Relaxed structures from a DFT study of the reaction Zn* + NbF5(g) → [1 Nb in Zn's place, with 3 F adsorbed]* + ZnF2(g) at a top Zn atom (originally bonded to 3 O) on bare wurtzite ZnO(10-10)

They can include metastable forms and reference structures, such as a clean host or a free molecule. Learned potentials proposed many of the starting structures, and made any amorphous part.

A slab (F3NbO64Zn63), relaxed in r2SCAN+rVV10 with the first 64 atoms held:
131
Lattice="12.232 0 0 -5.4269 10.9622 0 0 0 30" pbc="T T F"
O 2.527 0.332 6
O 8.643 0.332 6
O 4.228 3.072 6
O 10.344 3.072 6
O -0.187 5.813 6
O 5.929 5.813 6
O 1.514 8.554 6
O 7.63 8.554 6
Zn 0.992 1.289 6.344
Zn 7.108 1.289 6.344
Zn 2.693 4.03 6.344
Zn 8.809 4.03 6.344
Zn -1.722 6.77 6.344
Zn 4.394 6.77 6.344
Zn -0.02 9.511 6.344
Zn 6.096 9.511 6.344
Zn 3.892 1.382 6.815
Zn 10.008 1.382 6.815
Zn -0.522 4.123 6.815
Zn 5.593 4.123 6.815
Zn 1.179 6.863 6.815
Zn 7.295 6.863 6.815
Zn -3.236 9.604 6.815
Zn 2.88 9.604 6.815
O 5.562 0.35 6.964
O 11.678 0.35 6.964
O 1.147 3.091 6.964
O 7.263 3.091 6.964
O 2.848 5.832 6.964
O 8.964 5.832 6.964
O -1.566 8.572 6.964
O 4.55 8.572 6.964
O 3.349 1.715 8.765
O 9.465 1.715 8.765
O -1.066 4.455 8.765
O 5.05 4.455 8.765
O 0.635 7.196 8.765
O 6.751 7.196 8.765
O -3.779 9.936 8.765
O 2.336 9.936 8.765
Zn 6.102 0.01 8.878
Zn 12.218 0.01 8.878
Zn 1.687 2.75 8.878
Zn 7.803 2.75 8.878
Zn 3.389 5.491 8.878
Zn 9.505 5.491 8.878
Zn -1.026 8.231 8.878
Zn 5.09 8.231 8.878
Zn 3.021 0.02 9.675
Zn 9.136 0.02 9.675
Zn 4.722 2.76 9.675
Zn 10.838 2.76 9.675
Zn 0.307 5.501 9.675
Zn 6.423 5.501 9.675
Zn 2.008 8.242 9.675
Zn 8.124 8.242 9.675
O 0.285 1.722 9.758
O 6.401 1.722 9.758
O 1.986 4.463 9.758
O 8.102 4.463 9.758
O -2.428 7.203 9.758
O 3.688 7.203 9.758
O -0.727 9.944 9.758
O 5.389 9.944 9.758
O 8.575 0.343 11.532
O 10.327 3.106 11.537
O 7.604 8.576 11.519
O 2.512 0.326 11.589
Zn 0.85 1.398 11.62
Zn 6.911 1.403 11.648
O 4.216 3.107 11.602
Zn 2.522 4.132 11.648
Zn 8.632 4.1 11.627
O -0.195 5.779 11.599
O 5.903 5.865 11.573
Zn -1.855 6.837 11.607
Zn 4.209 6.874 11.626
O 1.491 8.568 11.598
Zn -0.194 9.612 11.631
Zn 5.927 9.581 11.61
Zn 10.014 1.365 12.38
Zn 7.36 6.856 12.413
O 11.685 0.325 12.483
Zn 3.895 1.385 12.486
O 7.212 3.115 12.505
Zn -0.54 4.062 12.54
Zn 5.59 4.191 12.535
O 8.999 5.809 12.524
Zn 1.191 6.844 12.463
O -1.576 8.541 12.525
O 4.5 8.601 12.512
Zn -3.257 9.563 12.471
Zn 2.845 9.669 12.524
O 5.555 0.328 12.564
O 1.158 3.077 12.562
O 2.864 5.827 12.58
O 9.424 1.753 14.154
O 6.864 7.505 14.2
Zn 0.045 0.111 14.335
Zn 5.033 8.136 14.334
O 3.344 1.702 14.413
Zn 7.775 2.78 14.431
Zn 9.477 5.362 14.407
O 0.601 7.175 14.403
Zn -1.033 8.256 14.408
O -3.866 9.816 14.369
Zn 6.032 0.006 14.522
Zn 1.656 2.757 14.522
O -1.09 4.359 14.475
O 5.131 4.562 14.492
Zn 3.395 5.502 14.534
O 2.371 9.989 14.48
Zn 4.885 2.711 14.997
Zn 0.451 5.341 15.003
Zn 2.137 8.164 15.009
F 5.33 9.976 15.128
Zn -2.372 10.872 15.078
O 8.072 4.463 15.241
O -2.56 7.216 15.194
Zn 9.048 0.232 15.319
O 0.289 1.694 15.284
O 6.419 1.709 15.272
Zn 10.816 2.519 15.314
O 2.031 4.45 15.326
O 3.714 7.235 15.309
O -0.79 9.908 15.288
Zn 6.544 5.524 15.455
Nb 8.1 8.083 15.652
F 9.807 1.346 16.669
O 7.126 6.964 16.671
F -3.724 9.456 16.916

A slab (F3NbO64Zn63), relaxed in r2SCAN+rVV10 with the first 64 atoms held:
131
Lattice="12.232 0 0 -5.4269 10.9622 0 0 0 30" pbc="T T F"
O 2.527 0.332 6
O 8.643 0.332 6
O 4.228 3.072 6
O 10.344 3.072 6
O -0.187 5.813 6
O 5.929 5.813 6
O 1.514 8.554 6
O 7.63 8.554 6
Zn 0.992 1.289 6.344
Zn 7.108 1.289 6.344
Zn 2.693 4.03 6.344
Zn 8.809 4.03 6.344
Zn -1.722 6.77 6.344
Zn 4.394 6.77 6.344
Zn -0.02 9.511 6.344
Zn 6.096 9.511 6.344
Zn 3.892 1.382 6.815
Zn 10.008 1.382 6.815
Zn -0.522 4.123 6.815
Zn 5.593 4.123 6.815
Zn 1.179 6.863 6.815
Zn 7.295 6.863 6.815
Zn -3.236 9.604 6.815
Zn 2.88 9.604 6.815
O 5.562 0.35 6.964
O 11.678 0.35 6.964
O 1.147 3.091 6.964
O 7.263 3.091 6.964
O 2.848 5.832 6.964
O 8.964 5.832 6.964
O -1.566 8.572 6.964
O 4.55 8.572 6.964
O 3.349 1.715 8.765
O 9.465 1.715 8.765
O -1.066 4.455 8.765
O 5.05 4.455 8.765
O 0.635 7.196 8.765
O 6.751 7.196 8.765
O -3.779 9.936 8.765
O 2.336 9.936 8.765
Zn 6.102 0.01 8.878
Zn 12.218 0.01 8.878
Zn 1.687 2.75 8.878
Zn 7.803 2.75 8.878
Zn 3.389 5.491 8.878
Zn 9.505 5.491 8.878
Zn -1.026 8.231 8.878
Zn 5.09 8.231 8.878
Zn 3.021 0.02 9.675
Zn 9.136 0.02 9.675
Zn 4.722 2.76 9.675
Zn 10.838 2.76 9.675
Zn 0.307 5.501 9.675
Zn 6.423 5.501 9.675
Zn 2.008 8.242 9.675
Zn 8.124 8.242 9.675
O 0.285 1.722 9.758
O 6.401 1.722 9.758
O 1.986 4.463 9.758
O 8.102 4.463 9.758
O -2.428 7.203 9.758
O 3.688 7.203 9.758
O -0.727 9.944 9.758
O 5.389 9.944 9.758
O 8.576 0.343 11.531
O 10.326 3.105 11.537
O 7.605 8.577 11.518
O 2.513 0.326 11.588
Zn 0.85 1.398 11.62
Zn 6.912 1.402 11.647
O 4.217 3.109 11.602
Zn 2.521 4.132 11.648
Zn 8.633 4.101 11.627
O -0.196 5.779 11.599
O 5.903 5.865 11.574
Zn -1.855 6.837 11.608
Zn 4.208 6.874 11.626
O 1.49 8.568 11.598
Zn -0.195 9.613 11.631
Zn 5.927 9.581 11.611
Zn 10.016 1.363 12.379
Zn 7.36 6.857 12.412
O 11.688 0.323 12.485
Zn 3.896 1.386 12.483
O 7.213 3.115 12.504
Zn -0.542 4.062 12.54
Zn 5.591 4.191 12.535
O 8.998 5.81 12.525
Zn 1.189 6.844 12.464
O -1.577 8.541 12.526
O 4.499 8.602 12.511
Zn -3.258 9.564 12.473
Zn 2.844 9.669 12.523
O 5.556 0.328 12.564
O 1.157 3.078 12.561
O 2.864 5.827 12.581
O 9.426 1.748 14.153
O 6.863 7.526 14.191
Zn 0.049 0.111 14.339
Zn 5.028 8.136 14.334
O 3.344 1.704 14.409
Zn 7.777 2.773 14.428
Zn 9.475 5.366 14.409
O 0.597 7.175 14.403
Zn -1.038 8.256 14.41
O -3.858 9.821 14.372
Zn 6.035 0.005 14.522
Zn 1.654 2.758 14.521
O -1.092 4.361 14.475
O 5.131 4.561 14.494
Zn 3.395 5.503 14.535
O 2.373 9.988 14.481
Zn 4.884 2.709 14.995
Zn 0.45 5.34 15.003
Zn 2.132 8.163 15.008
F 5.332 9.975 15.131
Zn -2.364 10.874 15.072
O 8.077 4.454 15.242
O -2.565 7.22 15.195
Zn 9.053 0.228 15.321
O 0.286 1.697 15.284
O 6.418 1.709 15.272
Zn 10.812 2.521 15.314
O 2.031 4.45 15.326
O 3.711 7.236 15.31
O -0.786 9.907 15.291
Zn 6.542 5.499 15.474
Nb 8.088 8.079 15.648
F 9.805 1.348 16.67
O 7.116 6.947 16.662
F -3.767 9.446 16.924

A slab (F3NbO64Zn63), relaxed in r2SCAN+rVV10 with the first 64 atoms held:
131
Lattice="12.232 0 0 -5.4269 10.9622 0 0 0 30" pbc="T T F"
O 2.527 0.332 6
O 8.643 0.332 6
O 4.228 3.072 6
O 10.344 3.072 6
O -0.187 5.813 6
O 5.929 5.813 6
O 1.514 8.554 6
O 7.63 8.554 6
Zn 0.992 1.289 6.344
Zn 7.108 1.289 6.344
Zn 2.693 4.03 6.344
Zn 8.809 4.03 6.344
Zn -1.722 6.77 6.344
Zn 4.394 6.77 6.344
Zn -0.02 9.511 6.344
Zn 6.096 9.511 6.344
Zn 3.892 1.382 6.815
Zn 10.008 1.382 6.815
Zn -0.522 4.123 6.815
Zn 5.593 4.123 6.815
Zn 1.179 6.863 6.815
Zn 7.295 6.863 6.815
Zn -3.236 9.604 6.815
Zn 2.88 9.604 6.815
O 5.562 0.35 6.964
O 11.678 0.35 6.964
O 1.147 3.091 6.964
O 7.263 3.091 6.964
O 2.848 5.832 6.964
O 8.964 5.832 6.964
O -1.566 8.572 6.964
O 4.55 8.572 6.964
O 3.349 1.715 8.765
O 9.465 1.715 8.765
O -1.066 4.455 8.765
O 5.05 4.455 8.765
O 0.635 7.196 8.765
O 6.751 7.196 8.765
O -3.779 9.936 8.765
O 2.336 9.936 8.765
Zn 6.102 0.01 8.878
Zn 12.218 0.01 8.878
Zn 1.687 2.75 8.878
Zn 7.803 2.75 8.878
Zn 3.389 5.491 8.878
Zn 9.505 5.491 8.878
Zn -1.026 8.231 8.878
Zn 5.09 8.231 8.878
Zn 3.021 0.02 9.675
Zn 9.136 0.02 9.675
Zn 4.722 2.76 9.675
Zn 10.838 2.76 9.675
Zn 0.307 5.501 9.675
Zn 6.423 5.501 9.675
Zn 2.008 8.242 9.675
Zn 8.124 8.242 9.675
O 0.285 1.722 9.758
O 6.401 1.722 9.758
O 1.986 4.463 9.758
O 8.102 4.463 9.758
O -2.428 7.203 9.758
O 3.688 7.203 9.758
O -0.727 9.944 9.758
O 5.389 9.944 9.758
O 8.578 0.34 11.537
O 10.334 3.105 11.541
O 2.501 0.355 11.554
Zn 0.832 1.409 11.634
Zn 6.927 1.406 11.633
O 4.16 3.072 11.577
Zn 8.658 4.119 11.612
O -0.196 5.768 11.6
O 5.887 5.868 11.568
Zn -1.862 6.821 11.612
Zn 4.198 6.899 11.647
O 7.608 8.549 11.55
O 1.533 8.571 11.612
Zn -0.151 9.604 11.609
Zn 5.942 9.584 11.619
Zn 2.482 4.134 11.653
Zn 10.022 1.359 12.382
Zn 5.521 4.166 12.434
Zn -3.188 9.57 12.39
O 11.681 0.325 12.501
O 5.543 0.35 12.525
Zn 3.85 1.374 12.517
O 7.193 3.147 12.465
O 8.984 5.805 12.535
Zn 1.171 6.85 12.48
Zn 7.334 6.85 12.458
O -1.529 8.536 12.478
Zn 2.898 9.665 12.548
O 1.147 3.075 12.598
Zn -0.559 4.07 12.584
O 2.853 5.826 12.573
O 4.548 8.598 12.569
O 9.424 1.794 14.139
O -3.705 9.96 14.23
Zn 7.851 2.935 14.316
Zn -0.019 0.145 14.385
O 5.067 4.404 14.41
O 0.54 7.176 14.402
O 6.784 7.18 14.353
Zn -1.128 8.256 14.41
Zn 0.605 10.892 14.4
O 3.414 1.67 14.482
O -1.153 4.433 14.496
Zn 3.388 5.475 14.521
Zn 9.465 5.557 14.476
Zn 4.989 8.241 14.462
O 2.414 9.987 14.494
Zn 1.703 2.732 14.556
Zn 5.031 2.568 14.994
Zn 0.444 5.333 15.007
O -2.829 7.456 15.012
Zn 2.071 8.164 15.02
Zn 6.556 5.417 15.063
O 6.646 1.615 15.21
O 0.257 1.753 15.283
Zn 10.785 2.565 15.321
O 2.019 4.446 15.334
O 8.13 4.502 15.342
O 3.65 7.215 15.282
O 6.194 9.491 15.295
O -0.683 9.868 15.305
Zn -2.28 10.862 15.274
Zn 8.549 0.581 15.42
Nb 7.869 8.512 15.502
F 9.661 1.464 16.679
F -3.4 9.803 16.712
F 7.405 7.589 17.082

A slab (F3NbO64Zn63), relaxed in r2SCAN+rVV10 with the first 64 atoms held:
131
Lattice="12.232 0 0 -5.4269 10.9622 0 0 0 30" pbc="T T F"
O 2.527 0.332 6
O 8.643 0.332 6
O 4.228 3.072 6
O 10.344 3.072 6
O -0.187 5.813 6
O 5.929 5.813 6
O 1.514 8.554 6
O 7.63 8.554 6
Zn 0.992 1.289 6.344
Zn 7.108 1.289 6.344
Zn 2.693 4.03 6.344
Zn 8.809 4.03 6.344
Zn -1.722 6.77 6.344
Zn 4.394 6.77 6.344
Zn -0.02 9.511 6.344
Zn 6.096 9.511 6.344
Zn 3.892 1.382 6.815
Zn 10.008 1.382 6.815
Zn -0.522 4.123 6.815
Zn 5.593 4.123 6.815
Zn 1.179 6.863 6.815
Zn 7.295 6.863 6.815
Zn -3.236 9.604 6.815
Zn 2.88 9.604 6.815
O 5.562 0.35 6.964
O 11.678 0.35 6.964
O 1.147 3.091 6.964
O 7.263 3.091 6.964
O 2.848 5.832 6.964
O 8.964 5.832 6.964
O -1.566 8.572 6.964
O 4.55 8.572 6.964
O 3.349 1.715 8.765
O 9.465 1.715 8.765
O -1.066 4.455 8.765
O 5.05 4.455 8.765
O 0.635 7.196 8.765
O 6.751 7.196 8.765
O -3.779 9.936 8.765
O 2.336 9.936 8.765
Zn 6.102 0.01 8.878
Zn 12.218 0.01 8.878
Zn 1.687 2.75 8.878
Zn 7.803 2.75 8.878
Zn 3.389 5.491 8.878
Zn 9.505 5.491 8.878
Zn -1.026 8.231 8.878
Zn 5.09 8.231 8.878
Zn 3.021 0.02 9.675
Zn 9.136 0.02 9.675
Zn 4.722 2.76 9.675
Zn 10.838 2.76 9.675
Zn 0.307 5.501 9.675
Zn 6.423 5.501 9.675
Zn 2.008 8.242 9.675
Zn 8.124 8.242 9.675
O 0.285 1.722 9.758
O 6.401 1.722 9.758
O 1.986 4.463 9.758
O 8.102 4.463 9.758
O -2.428 7.203 9.758
O 3.688 7.203 9.758
O -0.727 9.944 9.758
O 5.389 9.944 9.758
O 8.571 0.352 11.534
O 10.336 3.111 11.541
O 7.596 8.551 11.516
O 2.493 0.34 11.564
Zn 0.827 1.401 11.629
Zn 6.917 1.419 11.637
O 4.166 3.064 11.597
Zn 8.657 4.128 11.617
O -0.18 5.764 11.605
O 5.887 5.868 11.563
Zn -1.847 6.813 11.606
Zn 4.206 6.904 11.642
O 1.529 8.572 11.611
Zn -0.159 9.603 11.613
Zn 5.943 9.585 11.613
Zn 2.49 4.129 11.655
Zn 9.998 1.375 12.397
Zn 7.346 6.857 12.445
Zn -3.19 9.539 12.374
O 11.656 0.328 12.505
O 5.535 0.353 12.514
Zn 3.836 1.363 12.542
O 7.188 3.16 12.46
Zn 5.518 4.183 12.464
Zn 1.192 6.847 12.478
O -1.526 8.519 12.499
O 1.154 3.062 12.603
Zn -0.548 4.063 12.582
O 2.871 5.822 12.579
O 9.003 5.813 12.55
O 4.532 8.621 12.566
Zn 2.878 9.684 12.552
O 9.387 1.84 14.142
O -3.845 9.817 14.177
Zn 0.081 0.132 14.33
Zn 7.801 2.987 14.33
O 6.808 7.289 14.274
O 5.101 4.437 14.447
O 0.595 7.176 14.408
Zn 5.055 8.145 14.392
Zn -1.052 8.262 14.416
Zn 0.564 10.921 14.402
O 3.386 1.618 14.52
O -1.126 4.409 14.502
Zn 3.403 5.476 14.534
Zn 9.479 5.506 14.477
O 2.384 10.011 14.49
Zn 1.7 2.723 14.565
Zn 4.984 2.593 15.009
Zn 0.458 5.335 15.009
Zn 2.126 8.184 15.016
Zn 6.547 5.575 15.136
O 6.613 1.64 15.21
O -2.663 7.376 15.185
O 0.264 1.71 15.29
Zn 10.791 2.526 15.312
O 2.032 4.437 15.333
O 8.084 4.553 15.339
O 3.693 7.222 15.293
O -0.737 9.905 15.277
Zn 8.497 0.624 15.414
F 6.078 9.56 15.435
Zn -2.386 10.833 15.398
Nb -4.129 8.448 15.655
F 9.662 1.445 16.672
O -3.448 9.729 16.702
F 7.107 7.293 16.842
